Relaxed structures: amorphous SiO2/HfO2 with an oxide layer of 75% In and 25% Po

Each slab has the added oxide between SiO2 below and HfO2 above. Learned potentials melted, quenched and relaxed it. DFT then relaxed only its middle, for up to 12 steps.

A slab (Hf24In6O109Po2Si24), relaxed in r2SCAN:
165
Lattice="10.5 0 0 0 10.5 0 0 0 29" pbc="T T F"
O 7.549 8.555 5.097
O 10.416 8.448 5.234
O 9.002 6.321 5.278
O 5.518 10.246 5.441
O 6.22 2.295 5.628
Si 8.935 7.883 5.638
O 3.552 1.296 5.738
O 8.865 1.651 5.821
O 2.268 9.375 5.85
O 2.024 6.709 5.891
O 0.997 1.225 5.967
O 0.493 4.634 6.037
Si 5.123 1.172 6.119
O 8.237 4.099 6.088
Si 1.264 8.144 6.137
Si 6.49 9.203 6.176
Si 7.66 2.62 6.34
Si 9.44 5.14 6.306
Si 2.34 0.419 6.372
Si 10.136 1.412 6.792
Si 1.809 5.321 6.757
O 5.609 8.139 7.031
O 3.163 4.462 7.059
O 8.773 8.165 7.246
O 7.305 10.165 7.224
O 9.89 0.076 7.67
O 0.75 8.021 7.686
O 5.156 1.197 7.756
O 10.246 2.674 7.82
O 9.471 5.821 7.784
O 7.465 2.416 7.944
Si 8.641 9.618 7.948
O 2.434 0.303 7.982
O 1.423 5.681 8.31
O 5.323 3.706 8.456
Si 4.047 4.688 8.451
O 4.529 6.225 8.463
Si 0.167 6.698 8.483
Si 5.025 7.752 8.507
Si 6.013 2.256 8.653
O 3.753 8.69 8.924
Si 2.86 9.962 9.258
Si 10.433 2.545 9.48
O 8.366 9.493 9.512
O 6.157 7.976 9.636
O 1.489 2.924 9.726
O 3.423 4.568 9.925
O 10.262 7.055 10.023
O 1.513 9.484 9.993
O 9.435 3.614 10.113
O 3.617 0.495 10.233
O 6.081 1.781 10.184
O 10.341 1.072 10.27
Si 7.245 8.819 10.471
Si 2.347 3.766 10.802
Si 0.668 10.385 11.04
Si 9.707 7.737 11.443
O 8.079 7.783 11.374
O 6.571 9.959 11.37
Si 6.111 0.99 11.607
Si 3.269 1.119 11.69
O 3.175 2.723 11.727
In 10.005 4.721 11.696
O 10.221 9.253 11.735
O 1.525 4.721 11.772
O 1.794 0.511 12.084
O 4.7 0.882 12.444
O 7.161 1.776 12.536
O 6.228 4.255 12.648
O 9.972 6.616 12.588
O 8.946 3.692 13.07
Si 7.417 3.248 13.178
Po 4.892 5.689 13.308
O 6.372 6.736 14.036
O 1.441 7.932 13.991
O 3.553 9.65 14.541
O 4.144 4.37 14.695
O 7.26 3.12 14.802
In 0.011 6.67 14.776
O 3.707 7.097 15.048
Si 2.614 8.389 14.971
O 8.837 5.438 15.431
O 9.068 8.089 15.47
O 9.042 1.105 15.662
Hf 7.402 6.759 15.789
In 5.5 3.301 15.88
In 4.967 10.014 15.883
Po 9.134 3.214 15.965
O 1.059 5.34 16.031
O 6.661 8.804 16.187
O 5.749 1.344 16.28
In 3.112 5.543 16.253
Hf 8.653 9.856 16.346
O 6.146 5.221 16.383
O 1.97 8.743 16.435
O 7.771 3.079 17.55
O 2.831 3.979 17.638
O 10.059 9.767 17.788
O 10.277 3.451 17.889
O 7.591 6.79 17.91
O 2.342 6.67 18.044
O 7.604 10.362 18.018
O 5.279 3.289 18.147
O 10.312 6.731 18.118
O 4.893 10.21 18.06
O 4.994 6.771 18.18
Hf 1.049 8.35 18.169
Hf 1.056 5.006 18.31
Hf 6.314 1.468 18.38
Hf 6.285 5.149 18.44
In 6.281 8.521 18.483
O 2.661 1.562 19.369
Hf 3.609 3.321 19.496
O 2.52 8.744 19.476
Hf 9.109 3.168 19.575
Hf 8.949 6.775 19.61
Hf 9.072 10.288 19.618
O 7.787 1.607 19.747
O 7.849 4.931 19.668
Hf 3.633 6.796 19.655
Hf 3.655 10.406 19.698
O 7.886 8.529 19.837
O 2.454 4.964 19.914
O 10.333 4.973 20.045
O 10.385 8.53 20.05
O 5.132 1.464 20.052
O 10.259 1.473 20.065
O 5.016 5.052 20.058
O 4.97 8.509 20.151
O 3.911 3.266 21.73
O 9.163 3.27 21.721
O 3.912 6.763 21.73
O 9.164 6.762 21.72
O 3.916 10.263 21.728
O 9.167 10.262 21.72
O 1.191 3.258 21.922
O 6.438 3.262 21.925
O 1.191 6.758 21.924
O 6.44 6.761 21.926
O 1.193 10.259 21.919
O 6.441 10.261 21.921
Hf 0.081 1.507 22.204
Hf 5.328 1.51 22.214
Hf 0.077 5.008 22.207
Hf 5.326 5.012 22.215
Hf 0.081 8.507 22.205
Hf 5.329 8.512 22.213
Hf 2.661 3.257 23.314
Hf 7.916 3.261 23.308
Hf 2.663 6.757 23.314
Hf 7.917 6.759 23.309
Hf 2.663 10.257 23.312
Hf 7.917 10.26 23.306
O 1.516 1.506 23.735
O 3.959 1.511 23.686
O 6.771 1.51 23.735
O 9.211 1.513 23.674
O 1.516 5.006 23.737
O 3.956 5.012 23.689
O 6.769 5.011 23.738
O 9.209 5.013 23.681
O 1.516 8.509 23.736
O 3.958 8.51 23.685
O 6.77 8.512 23.736
O 9.211 8.51 23.676

A slab (Hf24In6O109Po2Si24), relaxed in r2SCAN:
165
Lattice="10.5 0 0 0 10.5 0 0 0 29" pbc="T T F"
O 5.884 4.93 5.119
O 6.747 2.186 5.205
O 7.482 9.965 5.271
O 4.007 6.961 5.404
O 6.456 7.503 5.417
O 4.28 2.982 5.568
O 2.08 8.963 5.611
O 2.395 1.121 5.687
O 1.597 6.34 5.741
Si 5.82 3.424 5.775
O 1.711 3.65 5.771
Si 5.43 6.338 5.846
Si 7.099 0.85 6.072
Si 2.645 7.499 6.093
O 8.898 7.745 6.13
Si 7.484 8.54 6.083
Si 2.865 2.581 6.208
O 9.919 5.189 6.19
Si 1.023 4.974 6.382
Si 1.762 10.338 6.442
O 0.201 0.15 6.771
O 5.765 0.5 6.971
Si 9.241 6.435 7.02
O 8.332 1.097 7.091
O 6.34 3.605 7.316
O 5.428 6.012 7.462
O 7.07 8.876 7.631
O 7.943 5.783 7.711
O 2.886 7.628 7.697
O 3.097 2.569 7.807
Si 9.657 0.679 7.902
O 2.472 10.2 7.885
O 1.308 4.886 7.984
Si 6.574 5.019 8.098
O 10.321 6.966 8.141
Si 6.027 9.979 8.222
Si 3.154 8.936 8.619
O 10.076 2.051 8.696
O 4.735 9.194 8.749
O 9.498 10.024 9.03
Si 0.478 5.761 9.074
O 6.699 0.357 9.388
Si 3.093 2.604 9.415
O 6.526 4.787 9.668
O 10.124 4.521 9.763
O 3.885 1.274 9.968
O 1.616 2.604 10.009
Si 0.054 2.903 9.954
O 2.514 8.817 10.07
O 3.699 3.897 10.208
O 1.09 6.511 10.355
Si 9.62 9.843 10.642
Si 7.005 0.917 10.87
O 7.102 2.545 10.926
Si 6.729 4.143 11.143
O 9.665 8.251 11.051
O 0.601 10.392 11.1
O 8.369 0.136 11.33
O 9.97 2.568 11.398
Si 1.943 9.516 11.403
Si 4.163 0.943 11.551
Si 0.374 7.283 11.606
O 5.704 0.505 11.774
Si 3.865 3.881 11.859
O 5.396 4.335 12.019
O 7.806 4.979 11.996
O 3.13 10.327 12.11
O 3.759 2.291 12.331
In 9.72 4.308 12.327
O 1.459 8.268 12.337
O 10.45 6.211 12.721
O 2.827 4.551 12.889
O 9.088 4.15 14.233
O 5.685 6.32 14.349
In 7.551 5.645 14.405
O 4.817 3.224 14.616
Po 2.866 3.261 14.783
Po 0.62 6.904 15.124
O 0.09 1.888 15.155
O 9.077 6.99 15.152
O 5.396 0.527 15.695
In 6.187 2.442 15.824
O 0.127 8.914 15.833
Hf 9.525 3.334 15.989
In 4.618 6.524 16.009
O 6.792 8.663 16.011
O 0.546 5.027 16.068
Hf 0.686 0.335 16.198
O 2.492 1.452 16.201
O 8.08 1.802 16.158
O 7.526 4.457 16.179
O 3.224 4.722 16.171
O 2.771 7.513 16.252
Si 5.821 9.802 16.605
In 8.622 8.313 16.86
O 4.582 9.182 17.526
O 9.766 0.496 17.579
O 5.898 6.275 17.72
O 0.86 3.211 17.822
Hf 1.989 5 17.877
O 8.708 6.509 17.909
O 0.918 6.843 17.931
O 6.699 10.378 17.924
O 6.286 2.95 17.951
O 8.858 3.333 18.039
O 1.636 10.132 18.002
Hf 7.493 4.975 18.184
Hf 2.552 8.245 18.236
Hf 7.931 1.472 18.267
In 2.471 1.757 18.278
O 3.373 6.346 18.647
O 3.431 3.649 18.719
O 9.322 8.716 18.905
O 4.124 1.151 19.303
Hf 5.098 2.967 19.55
Hf 5.126 6.821 19.533
Hf 10.09 6.784 19.464
Hf 5.301 10.015 19.486
Hf 0.036 10.255 19.459
Hf 10.232 3.303 19.589
O 9.207 1.425 19.818
O 9.002 4.994 19.829
O 3.877 8.54 19.784
O 6.146 4.898 19.905
O 1.093 4.955 19.851
O 6.525 1.391 20
O 1.226 1.521 19.975
O 6.447 8.338 19.967
O 1.136 8.425 19.966
O 0.016 3.17 21.633
O 5.267 3.17 21.627
O 0.018 6.669 21.622
O 5.269 6.67 21.62
O 0.02 10.183 21.623
O 5.271 10.18 21.625
O 2.541 3.169 21.827
O 7.792 3.173 21.83
O 2.54 6.667 21.811
O 7.792 6.674 21.818
O 2.544 10.173 21.814
O 7.794 10.176 21.821
Hf 1.424 1.42 22.113
Hf 6.676 1.424 22.115
Hf 1.424 4.917 22.112
Hf 6.676 4.922 22.109
Hf 1.429 8.421 22.1
Hf 6.679 8.425 22.108
Hf 4.012 3.168 23.21
Hf 9.26 3.172 23.216
Hf 4.009 6.667 23.199
Hf 9.26 6.673 23.205
Hf 4.01 10.17 23.204
Hf 9.264 10.174 23.207
O 0.052 1.42 23.587
O 2.861 1.416 23.639
O 5.3 1.422 23.584
O 8.113 1.422 23.643
O 0.051 4.925 23.584
O 2.862 4.923 23.636
O 5.3 4.921 23.576
O 8.111 4.928 23.638
O 0.052 8.425 23.567
O 2.861 8.418 23.625
O 5.3 8.421 23.572
O 8.113 8.423 23.636

A slab (Hf24In6O109Po2Si24), relaxed in r2SCAN:
165
Lattice="10.5 0 0 0 10.5 0 0 0 29" pbc="T T F"
O 0.84 8.941 5.147
O 9.098 7.178 5.39
O 3.725 9.862 5.41
O 5.346 7.885 5.466
O 6.382 10.398 5.601
O 1.665 0.791 5.714
O 8.989 4.465 5.652
O 8.192 1.866 5.807
O 4.191 5.452 5.843
O 2.261 3.598 5.879
O 6.791 5.821 5.867
Si 9.937 8.491 5.926
Si 2.143 9.735 5.851
Si 5.168 9.394 6.034
O 8.937 9.77 6.016
Si 8.383 5.905 6.136
Si 7.77 0.373 6.315
Si 5.375 6.476 6.265
Si 1.586 2.216 6.476
Si 9.028 3.075 6.504
O 0.037 2.566 6.682
Si 2.922 4.879 6.67
O 1.899 6.135 6.909
O 2.336 8.826 7.213
O 10.449 7.977 7.381
Si 1.474 7.513 7.689
O 5.347 9.317 7.663
O 8.534 5.994 7.762
O 7.542 0.557 7.911
O 2.355 1.893 7.863
O 5.153 6.781 7.862
O 8.458 3.424 8.002
O 3.437 4.273 8.101
Si 5.214 8.133 8.777
Si 2.932 2.97 8.916
Si 8.52 4.809 8.872
O 10.112 0.519 9.102
Si 8.462 0.325 9.246
O 1.517 7.331 9.288
O 3.876 8.435 9.556
O 8.339 9.258 9.649
O 7.086 5.007 9.687
O 4.12 2.326 9.801
O 1.694 3.316 9.93
O 6.322 7.851 9.882
O 2.248 10.418 9.923
O 9.652 4.924 10.06
Si 0.661 0.118 10.278
O 7.877 1.214 10.425
Si 7.653 8.26 10.704
Si 3.362 9.48 10.662
Si 1.197 7.84 10.78
O 0.223 9.153 10.883
O 8.656 7.066 11.021
O 4.881 4.391 11.168
Si 6.442 4.902 11.19
Si 4.366 2.856 11.334
O 0.691 1.283 11.405
Si 1.458 2.725 11.425
Si 9.667 5.885 11.396
O 4.534 10.077 11.531
O 0.634 6.582 11.578
O 2.512 8.387 11.602
In 6.514 0.377 11.654
O 7.449 3.974 11.995
O 5.498 2.054 12.102
O 2.933 2.706 12.106
O 6.319 6.28 12.104
O 7.159 8.954 12.094
O 0.487 3.625 12.301
Po 4.944 7.534 12.906
O 9.422 5.442 12.957
O 7.611 0.872 13.595
In 6.926 2.884 13.585
Si 10.157 4.14 13.592
O 4.01 6.176 13.98
O 9.075 3.026 14.112
O 0.975 0.026 14.235
Po 0.58 8.587 14.399
In 9.679 1.053 14.542
O 5.161 2.841 14.553
O 5.673 8.312 14.674
O 0.701 4.361 14.789
In 7.096 9.763 14.822
O 9.141 9.504 14.86
O 2.761 8.55 15.153
O 2.875 1.584 15.515
In 3.748 10.28 15.822
Hf 1.774 3.075 15.918
Si 4.815 3.649 15.853
O 3.358 4.424 15.943
In 3.489 6.614 15.924
O 5.815 0.513 15.956
O 5.991 4.755 16.058
O 0.301 7.778 16.196
O 0.118 1.84 16.358
O 4.816 2.859 17.353
O 4.834 6.592 17.662
O 2.266 6.714 17.697
O 4.714 9.659 17.76
O 7.307 9.816 17.841
O 2.157 9.984 17.77
Hf 6.059 1.143 17.925
O 1.946 2.846 17.92
O 7.308 2.883 17.888
O 10.122 9.923 17.944
Hf 6.188 4.762 18.021
O 7.376 6.46 17.976
Hf 0.911 8.27 18.01
Hf 0.808 1.066 18.122
Hf 6.052 8.146 18.331
O 9.704 4.593 19.008
O 9.9 7.832 19.249
O 4.578 1.221 19.324
O 4.624 4.635 19.296
Hf 8.656 9.925 19.335
O 9.821 1.392 19.41
Hf 3.341 3.009 19.352
Hf 8.612 2.992 19.417
Hf 8.739 6.253 19.442
Hf 3.385 6.375 19.357
Hf 3.471 9.905 19.409
O 7.314 1.06 19.776
O 4.656 8.116 19.761
O 2.1 8.222 19.821
O 2.09 1.109 19.853
O 7.291 4.647 19.893
O 2.222 4.704 19.913
O 7.395 8.225 19.886
O 3.258 2.908 21.513
O 8.507 2.919 21.505
O 3.26 6.414 21.512
O 8.51 6.405 21.505
O 3.256 9.91 21.512
O 8.504 9.907 21.504
O 0.732 2.913 21.699
O 5.98 2.912 21.699
O 0.735 6.413 21.704
O 5.983 6.411 21.697
O 0.73 9.912 21.699
O 5.979 9.912 21.7
Hf 1.849 1.162 21.995
Hf 7.096 1.162 21.988
Hf 1.852 4.662 21.995
Hf 7.103 4.662 21.99
Hf 1.851 8.163 21.997
Hf 7.099 8.162 21.987
Hf 4.518 2.91 23.095
Hf 9.765 2.911 23.089
Hf 4.52 6.41 23.093
Hf 9.764 6.409 23.091
Hf 4.514 9.91 23.096
Hf 9.763 9.91 23.088
O 0.413 1.161 23.517
O 3.223 1.16 23.467
O 5.666 1.161 23.52
O 8.473 1.163 23.453
O 0.417 4.66 23.519
O 3.229 4.663 23.465
O 5.67 4.661 23.518
O 8.476 4.664 23.466
O 0.415 8.163 23.52
O 3.226 8.163 23.468
O 5.668 8.16 23.516
O 8.474 8.159 23.457

A slab (Hf24In6O109Po2Si24), relaxed in r2SCAN:
165
Lattice="10.5 0 0 0 10.5 0 0 0 29" pbc="T T F"
O 9.739 0.756 5.074
O 1.187 9.284 5.203
O 9.006 8.667 5.401
O 8.738 3.546 5.5
O 8.251 6.157 5.485
Si 10.173 9.781 5.66
O 3.973 8.956 5.803
O 6.047 0.08 5.918
O 2.245 6.961 5.86
Si 9.345 2.083 5.984
O 5.645 2.652 6.01
O 3.972 4.904 6.009
O 6.487 8.022 6.072
Si 2.411 8.58 6.075
Si 8.047 7.609 6.198
Si 8.325 4.835 6.422
O 3.032 2.526 6.528
Si 5.438 9.182 6.478
Si 4.377 3.445 6.641
Si 6.451 1.424 6.722
O 0.265 2.458 6.65
O 8.058 1.578 6.844
Si 2.793 5.747 6.788
Si 1.647 2.975 7.283
O 1.712 4.614 7.26
O 6.914 4.845 7.269
O 10.213 9.863 7.281
O 9.506 5.06 7.534
O 2.159 9.079 7.611
O 8.411 7.379 7.807
O 3.34 6.514 8.101
O 5.422 9.258 8.121
O 4.755 3.789 8.202
O 0.404 7.352 8.204
Si 0.667 8.96 8.225
O 5.941 1.275 8.255
Si 9.608 6.411 8.433
Si 6.05 4.673 8.65
O 1.731 2.239 8.712
O 5.225 5.803 9.564
Si 3.729 6.495 9.635
O 9.892 1.936 9.727
Si 5.316 8.889 9.718
O 0.669 9.602 9.679
Si 6.026 1.04 9.837
O 7.102 4.143 9.777
O 9.96 5.98 9.952
O 7.567 0.573 10.093
Si 0.897 2.435 10.07
O 3.998 8.02 10.125
O 2.381 6.015 10.421
O 4.977 10.388 10.356
O 0.858 3.962 10.495
O 6.597 8.311 10.484
O 5.665 2.307 10.746
Si 0.847 5.518 10.747
Si 8.832 1.315 10.777
Si 6.818 3.371 11.203
Si 0.312 9.546 11.237
O 1.595 1.704 11.326
O 9.92 8.221 11.526
O 9.708 0.206 11.569
O 8.18 2.554 11.613
O 1.595 9.511 12.187
O 0.519 5.955 12.274
O 6.25 4.227 12.436
In 6.928 8.32 12.496
In 3.492 10.15 12.612
Si 9.951 7.092 12.681
O 8.431 6.645 12.928
Si 1.546 2.022 12.96
O 1.769 3.59 13.35
O 5.171 9.419 13.409
O 8.093 9.711 13.527
O 2.884 1.315 13.572
O 0.159 1.575 13.601
O 6.019 1.966 13.723
Si 5.974 3.548 13.945
O 0.002 7.847 14.043
O 6.215 7.354 14.211
In 9.975 10.315 14.246
O 4.531 4.02 14.523
In 6.908 0.467 14.655
In 7.604 6.008 14.826
O 3.08 7.931 14.781
O 7.141 4.07 14.916
Hf 2.684 3.713 15.05
Hf 4.936 8.319 15.418
O 1.157 9.769 15.402
Po 1.292 7.707 15.621
O 8.735 0.494 15.842
O 1.96 5.4 15.805
O 5.564 10.176 15.987
O 1.788 2.272 16.158
O 8.922 6.333 16.311
O 5.511 6.767 16.591
Po 2.025 0.591 17.199
O 3.934 9.135 17.589
O 3.86 1.386 17.715
O 6.996 1.54 17.733
O 3.771 4.032 17.699
Hf 8.669 0.224 17.798
O 0.028 4.076 17.829
In 1.869 5.175 17.921
O 7.182 9.369 17.868
O 10.459 9.724 17.866
Hf 5.458 0.2 18.047
O 7.142 4.569 18.008
Hf 9.072 5.489 18.034
Hf 5.214 5.496 18.061
O 0.473 6.741 18.27
O 3.341 6.48 18.516
O 1.683 1.683 19.014
O 9.05 1.738 19.119
Hf 3.708 2.797 19.328
Hf 7.114 2.929 19.291
O 8.715 7.022 19.287
Hf 3.754 8.186 19.343
Hf 0.033 8.367 19.339
O 5.609 6.965 19.408
Hf 0.114 2.928 19.462
Hf 7.158 8.209 19.487
O 5.414 1.701 19.618
O 5.323 4.184 19.832
O 1.921 9.052 19.798
O 5.385 9.515 19.831
O 1.929 4.121 19.87
O 8.893 4.188 19.897
O 8.836 9.528 19.9
O 0.12 3.021 21.517
O 3.645 3.022 21.52
O 7.133 3.019 21.523
O 0.135 8.272 21.515
O 3.655 8.274 21.512
O 7.145 8.271 21.518
O 0.136 0.299 21.708
O 3.64 0.301 21.706
O 7.139 0.301 21.715
O 0.137 5.547 21.715
O 3.643 5.548 21.716
O 7.139 5.55 21.721
Hf 1.887 4.441 22
Hf 5.39 4.436 22.009
Hf 8.885 4.435 22.006
Hf 1.889 9.69 21.992
Hf 5.391 9.686 21.996
Hf 8.886 9.685 21.999
Hf 0.132 1.773 23.1
Hf 3.637 1.771 23.101
Hf 7.135 1.772 23.108
Hf 0.141 7.024 23.101
Hf 3.646 7.027 23.1
Hf 7.143 7.026 23.107
O 1.886 0.631 23.518
O 5.382 0.626 23.524
O 8.887 0.626 23.526
O 1.879 3.071 23.467
O 5.384 3.069 23.485
O 8.878 3.07 23.484
O 1.892 5.885 23.524
O 5.39 5.881 23.532
O 8.894 5.879 23.53
O 1.896 8.324 23.464
O 5.396 8.323 23.476
O 8.891 8.322 23.478

A slab (Hf24In6O109Po2Si24), relaxed in r2SCAN:
165
Lattice="10.5 0 0 0 10.5 0 0 0 29" pbc="T T F"
O 0.157 7.94 5.225
O 8.508 2.124 5.258
O 2.84 7.321 5.308
O 8 7.351 5.268
O 0.565 1.267 5.412
O 2.162 9.77 5.422
O 5.884 2.443 5.497
O 5.411 6.386 5.473
O 3.276 1.653 5.628
O 7.429 4.682 5.626
O 9.048 9.944 5.623
Si 1.643 8.293 5.805
Si 9.534 1 5.891
Si 7.337 3.072 5.931
Si 6.974 6.236 5.944
Si 9.2 8.319 5.874
Si 1.981 0.748 6.037
Si 3.934 6.487 6.167
Si 4.66 1.943 6.447
O 3.195 5.057 6.392
O 4.979 0.571 7.263
O 1.437 8.235 7.402
O 9.583 1.3 7.494
O 7.467 2.858 7.539
O 4.41 3.12 7.536
O 7.012 6.582 7.545
O 9.196 7.953 7.477
O 4.149 7.168 7.609
O 1.915 0.639 7.683
Si 3.121 4.091 7.68
O 1.792 3.168 7.812
O 7.395 0.229 8.109
Si 8.22 1.629 8.297
Si 5.835 0.018 8.516
Si 8.152 7.243 8.506
Si 1.863 1.843 8.774
O 5.458 9.007 8.826
O 2.796 5.037 8.979
Si 4.405 7.818 9.043
Si 1.515 8.353 9.012
O 8.916 5.929 9.13
O 3.044 8.566 9.498
O 1.038 6.914 9.551
O 3.203 1.861 9.687
O 7.698 8.166 9.709
O 0.647 1.833 9.814
O 8.521 1.904 9.826
O 5.751 0.922 9.868
O 0.647 9.395 9.933
Si 1.714 5.574 10.09
O 4.86 6.725 10.165
O 0.391 4.692 10.457
Si 9.365 5.379 10.576
O 4.372 4.018 10.74
O 8.286 4.23 11.01
Si 3.624 2.627 11.054
Si 8.435 2.659 11.234
Si 4.294 5.598 11.241
Si 0.757 1.946 11.411
O 2.669 5.846 11.388
Si 5.97 0.966 11.481
In 7.595 8.556 11.642
Si 0.517 9.472 11.562
O 9.309 6.493 11.736
O 2.144 2.759 11.848
O 0.96 0.472 12.046
O 4.617 1.752 11.97
O 7.176 1.988 11.989
O 9.861 2.468 12.037
O 6.234 10.017 12.078
O 9.573 9.104 12.172
O 1.648 8.556 12.298
O 5.14 5.592 12.604
O 7.392 7.541 13.527
In 9.488 7.288 13.605
O 3.57 0.404 13.818
Si 2.117 8.067 13.775
O 3.702 7.912 13.967
In 5.47 6.78 14.187
O 1.01 6.975 14.319
Po 2.296 1.775 14.408
O 3.612 3.253 14.939
O 9.363 9.145 15.013
O 1.901 9.137 15.067
Po 5.607 3.116 15.362
Hf 4.071 9.747 15.436
O 5.643 8.456 15.525
O 5.577 5.339 15.733
O 5.398 0.914 15.914
O 9.261 6.785 15.895
In 7.64 8.285 15.907
O 2.424 0.812 16.1
Hf 0.305 8.379 16.063
O 6.002 3.352 17.284
O 3.972 9.691 17.476
O 7.731 9.468 17.622
O 0.159 9.69 17.598
O 7.182 6.808 17.721
O 0.683 7.223 17.724
O 3.616 4.514 17.777
O 0.482 4.635 17.79
In 9.213 5.868 17.808
O 3.823 7.005 17.834
O 0.18 1.783 17.894
Hf 5.398 5.662 17.87
Hf 5.522 0.699 18.022
O 7.436 1.498 18.023
O 3.825 1.802 18.046
In 2.026 0.663 18.112
Hf 9.123 0.473 18.341
Hf 2.097 5.731 18.325
O 8.784 4.232 18.985
Hf 7.223 3.071 19.348
Hf 0.276 3.218 19.323
Hf 7.327 8.29 19.311
Hf 3.922 8.462 19.264
O 5.66 9.629 19.341
Hf 3.793 3.23 19.406
Hf 0.386 8.464 19.403
O 2.128 9.545 19.425
O 5.669 4.511 19.57
O 9.128 7.089 19.653
O 5.552 1.866 19.837
O 2.047 4.379 19.774
O 5.565 7.126 19.77
O 9.159 9.624 19.769
O 1.974 1.907 19.854
O 9.079 1.894 19.89
O 2.068 7.085 19.86
O 0.313 3.006 21.478
O 3.815 3.005 21.483
O 7.312 3.011 21.481
O 0.31 8.256 21.48
O 3.816 8.253 21.482
O 7.313 8.26 21.479
O 0.314 0.479 21.675
O 3.813 0.476 21.675
O 7.312 0.483 21.673
O 0.313 5.728 21.67
O 3.812 5.726 21.676
O 7.313 5.733 21.68
Hf 2.064 1.593 21.965
Hf 5.562 1.596 21.964
Hf 9.063 1.597 21.962
Hf 2.063 6.842 21.962
Hf 5.561 6.845 21.966
Hf 9.063 6.847 21.962
Hf 0.312 4.259 23.062
Hf 3.812 4.256 23.068
Hf 7.312 4.26 23.067
Hf 0.311 9.508 23.064
Hf 3.812 9.506 23.067
Hf 7.312 9.51 23.063
O 2.062 2.963 23.436
O 5.564 2.964 23.439
O 9.063 2.965 23.436
O 2.061 8.212 23.433
O 5.564 8.214 23.44
O 9.063 8.215 23.438
O 2.062 0.154 23.494
O 5.562 0.156 23.491
O 9.061 0.157 23.488
O 2.06 5.405 23.491
O 5.56 5.406 23.494
O 9.066 5.407 23.489

A slab (Hf24In6O109Po2Si24), relaxed in r2SCAN:
165
Lattice="10.5 0 0 0 10.5 0 0 0 29" pbc="T T F"
O 2.934 7.616 5.045
O 2.021 5.082 5.198
O 2.283 10.496 5.413
O 10.009 3.853 5.564
O 4.697 5.555 5.603
Si 3.159 6.142 5.729
O 1.854 2.555 5.818
O 7.084 4.106 5.819
Si 2.674 8.983 5.927
Si 1.091 3.98 5.997
O 6.705 0.15 6.177
Si 2.622 1.268 6.397
O 4.266 1.364 6.385
Si 8.585 3.684 6.41
O 9.384 10.019 6.374
Si 6.032 5.204 6.493
O 4.204 9.258 6.504
O 6.965 6.523 6.746
Si 5.177 0.056 6.784
O 8.49 2.088 6.754
O 1.292 8.655 6.758
Si 8.154 0.487 6.905
O 9.471 7.399 6.977
Si 10.236 8.835 7.17
O 2.877 6.383 7.316
O 1.141 4.42 7.563
O 8.774 4.814 7.59
Si 8.352 6.4 7.609
O 2.164 1.002 7.957
O 5.543 4.683 7.967
O 5.476 10.496 8.347
Si 2.068 5.465 8.379
O 8.065 0.122 8.483
O 10.206 9.215 8.75
O 7.899 6.939 9.087
O 3.254 4.81 9.284
O 1.117 6.433 9.268
O 10.338 1.159 9.368
Si 4.862 4.981 9.376
Si 1.467 1.229 9.452
Si 9.379 10.37 9.473
O 5.301 6.505 9.748
Si 5.835 10.408 9.874
O 1.589 2.721 10.127
Si 6.707 7.306 10.12
O 6.468 8.936 10.146
O 6.666 1.243 10.292
O 5.392 3.824 10.397
O 2.01 10.49 10.383
O 4.545 0.098 10.788
Si 0.534 6.324 10.79
Si 6.498 2.735 10.928
O 7.973 3.296 10.932
O 9.591 5.687 10.862
O 9.223 9.874 11.036
Si 3.195 10.01 11.425
Si 1.626 3.604 11.511
O 1.597 5.258 11.468
O 0.429 7.791 11.54
O 6.902 6.917 11.669
O 3.492 8.472 11.843
O 3.01 3.171 12.157
Si 9.957 8.919 12.192
In 8.86 4.503 12.289
O 5.965 2.451 12.46
O 0.35 3.329 12.557
In 5.173 7.539 12.603
O 2.936 0.384 12.742
O 4.392 5.696 13.164
O 8.798 8.456 13.227
O 0.41 9.855 13.154
Hf 4.498 3.651 13.322
Po 7.756 1.113 13.386
O 8.261 2.994 13.795
O 8.189 5.623 13.975
Si 3.014 0.697 14.289
O 3.982 1.949 14.52
O 6.043 8.092 14.458
Si 0.239 0.059 14.611
In 0.884 3.485 14.593
O 2.884 4.198 14.626
O 9.307 0.756 14.738
O 1.44 1.245 14.69
Po 2.833 6.201 14.715
O 6.473 0.716 14.816
Hf 8.043 7.463 14.786
O 5.823 3.96 14.913
O 0.91 5.651 15.135
O 3.341 9.867 15.149
Hf 7.771 4.203 15.476
O 9.786 3.919 15.803
O 9.693 7.368 15.885
O 0.497 9.616 15.905
In 5.688 9.479 16.035
In 5.442 2.311 16.083
O 3.776 6.081 16.474
O 7.749 8.917 16.475
O 7.662 5.818 16.668
O 7.404 2.712 16.866
In 2.343 9.12 16.897
Hf 10.331 5.62 16.976
O 4.963 0.64 17.055
O 4.262 8.6 17.442
Hf 9.595 8.815 17.361
O 3.88 3.07 17.459
O 1.188 7.46 17.63
O 1.49 4.629 17.755
O 9.812 0.526 17.985
Hf 3.658 4.957 18.076
O 2.171 0.182 18.277
Hf 8.705 2.152 18.31
O 9.612 4.037 18.322
O 9.192 7.072 18.388
Hf 3.808 1.371 18.567
Hf 7.262 6.299 18.696
O 5.562 4.952 18.766
O 6.058 7.832 18.905
Si 4.691 8.672 19.057
O 0.141 9.071 19.414
O 4.922 10.268 19.384
O 7.568 1.245 19.587
Hf 0.789 3.981 19.606
Hf 0.663 0.501 19.688
O 2.611 5.595 19.738
Hf 1.041 7.281 19.716
O 2.183 2.242 19.781
O 3.288 8.367 19.878
O 4.815 2.212 20.111
O 10.07 2.249 20.05
O 7.796 5.022 20.121
O 10.483 5.699 20.249
Hf 6.057 0.669 20.916
Hf 5.987 4.31 20.909
O 5.051 6.106 21.086
O 7.632 7.48 21.202
O 1.995 0.241 21.457
O 5.522 8.932 21.458
O 10.006 0.216 21.58
O 1.63 4.096 21.582
O 1.849 7.356 21.597
Hf 3.206 2.104 21.719
O 6.917 2.655 21.683
Hf 8.845 5.784 21.836
O 9.892 7.574 21.834
Hf 8.812 1.962 21.871
O 4.255 3.923 21.871
Hf 3.149 5.717 21.896
Hf 3.438 9.141 21.905
O 4.433 0.565 22.143
O 9.501 3.88 22.076
O 7.505 0.377 22.239
Hf 8.508 9.084 22.242
O 6.936 5.297 22.616
Hf 6.063 7.161 22.695
O 4.067 7.307 22.957
Hf 0.813 0.314 23.169
Hf 0.637 3.929 23.276
Hf 0.752 7.467 23.295
O 2.026 2.146 23.382
O 2.107 9.192 23.535
O 10.021 1.964 23.563
O 2.018 5.572 23.605
O 10.042 5.755 23.616
O 7.338 8.287 23.647
O 10.079 9.224 23.72
